Relaxed structures: P-62m Pd2Ge(11-21) on P-62m Pd2Si(11-21)

1 cell of Pd2Ge(11-21) on 1 of Pd2Si(11-21), with [2-1-1-3] along [1-213]; the film is strained by −1.3% and −3.0% in the plane and +2.9% along its normal. The learned potential PET-MAD placed the film on the substrate, for up to three pairs of terminations. DFT then relaxed up to 6 Å on each side of the interface, with the rest of the substrate held and the rest of the film rigid, and the same atoms of each slab alone.

The interface (15 Ge, 60 Pd and 15 Si atoms), relaxed in r2SCAN+rVV10:
90
Lattice="7.3482 0 0 1.1853 7.252 0 0 0 36" pbc="T T F"
Pd 3.294 4.772 6.547
Si 1.781 6.554 6.566
Pd 0.491 1.673 6.985
Pd 5.068 2.697 7.044
Pd 6.81 7.051 6.984
Pd 2.8 0.049 7.549
Si 2.594 2.686 7.479
Pd 8.032 4.501 7.549
Si 5.468 5.139 7.483
Si 6.159 1.412 8.74
Pd 1.56 6.815 8.963
Pd 3.362 4.684 9.33
Pd 3.813 1.872 9.407
Pd 6.072 3.798 9.41
Pd 1.058 2.214 9.725
Pd 6.182 6.566 9.723
Si 0.815 4.803 10.031
Si 3.668 7.224 10.03
Pd 6.097 1.472 11.216
Si 4.502 3.35 11.188
Pd 2.167 3.806 11.741
Pd 4.428 5.727 11.741
Pd 1.725 6.617 11.689
Pd 3.353 1.26 12.076
Pd 6.712 4.069 12.19
Si 6.546 6.694 12.245
Si 0.855 1.85 12.294
Si 2.801 5.304 13.582
Pd 4.331 3.378 13.67
Pd 6.335 1.425 14.079
Pd 7.819 5.859 14.064
Pd 1.621 0.426 14.166
Pd 1.5 3.25 14.332
Si 3.868 1.173 14.464
Pd 5.013 5.937 14.607
Si 6.502 3.829 14.711
Si 8.492 7.25 15.99
Pd 2.636 5.216 16.077
Pd 4.982 0.56 16.423
Si 2.461 2.821 16.462
Pd 4.777 3.423 16.5
Pd 7.425 2.381 16.607
Pd 7.136 5.212 16.634
Pd 2.171 0.508 16.979
Si 4.852 5.782 17.157
Ge 5.611 1.973 18.47
Pd 8.312 7.066 18.481
Ge 1.026 4.491 18.603
Pd 3.153 2.549 18.733
Pd 3.245 5.346 18.944
Pd 5.871 4.421 19.087
Pd 5.503 7.195 19.057
Ge 1.983 0.456 19.596
Pd 0.42 2.366 19.567
Ge 3.997 3.879 20.877
Ge 6.806 6.295 20.909
Pd 5.458 1.64 21.088
Pd 1.514 4.471 21.147
Pd 2.71 1.894 21.512
Pd 1.606 7.23 21.462
Pd 4.292 6.338 21.57
Pd 6.138 4.24 22.013
Ge 7.719 2.355 22.094
Ge 4.056 0.896 23.322
Ge 2.402 5.757 23.324
Pd 3.84 3.502 23.575
Pd 7.226 6.375 23.577
Pd 1.525 1.006 24.026
Pd 6.171 1.894 23.968
Pd 1.085 3.815 23.97
Ge 6.093 4.277 24.528
Pd 4.494 6.161 24.514
Ge 6.964 0.391 25.735
Ge 2.445 2.796 25.734
Pd 4.471 1.047 26.097
Pd 2.2 5.361 26.101
Pd 4.564 3.798 26.394
Pd 6.817 5.712 26.391
Pd 7.256 2.907 26.5
Pd 1.707 0.796 26.912
Ge 4.467 6.197 27.036
Pd 6.649 0.284 28.305
Pd 2.602 3.089 28.305
Ge 5.119 2.485 28.437
Ge 8.033 4.953 28.429
Pd 5.558 4.922 28.847
Pd 3.857 0.485 28.904
Pd 2.859 5.876 28.908
Pd 7.345 2.811 29.327
Ge 1.539 0.996 29.467

The strained slab of P-62m Pd2Ge(11-21) alone (15 Ge and 30 Pd atoms), relaxed in r2SCAN+rVV10:
45
Lattice="7.3482 0 0 1.1853 7.252 0 0 0 24" pbc="T T F"
Ge 5.382 2.151 6.552
Ge 0.942 4.645 6.555
Pd 3.011 2.839 6.678
Pd 8.015 7.102 6.672
Ge 1.787 0.704 7.022
Pd 5.788 4.617 7.053
Pd 4.116 0.179 7.156
Pd 3.094 5.571 7.165
Pd 7.601 2.506 7.525
Ge 3.999 3.892 8.781
Ge 6.816 6.27 8.77
Pd 5.467 1.571 9.193
Pd 1.501 4.458 9.194
Pd 2.687 1.853 9.336
Pd 1.689 7.243 9.334
Pd 4.338 6.352 9.622
Pd 6.133 4.223 9.976
Ge 0.387 2.338 10.066
Ge 3.997 0.955 11.27
Ge 2.361 5.807 11.268
Pd 3.794 3.552 11.537
Pd 7.181 6.425 11.539
Pd 6.126 1.944 11.93
Pd 1.039 3.865 11.932
Pd 1.48 1.056 11.988
Ge 6.048 4.327 12.49
Pd 4.448 6.211 12.476
Ge 6.918 0.441 13.697
Ge 2.399 2.846 13.696
Pd 4.425 1.097 14.059
Pd 2.154 5.411 14.063
Pd 4.518 3.848 14.356
Pd 6.771 5.762 14.353
Pd 7.21 2.957 14.462
Pd 1.661 0.846 14.874
Ge 4.422 6.247 14.997
Pd 6.603 0.334 16.267
Pd 2.556 3.139 16.266
Ge 5.074 2.535 16.399
Ge 7.988 5.003 16.39
Pd 5.512 4.972 16.808
Pd 3.811 0.535 16.866
Pd 2.813 5.926 16.87
Pd 7.299 2.861 17.289
Ge 1.494 1.046 17.429
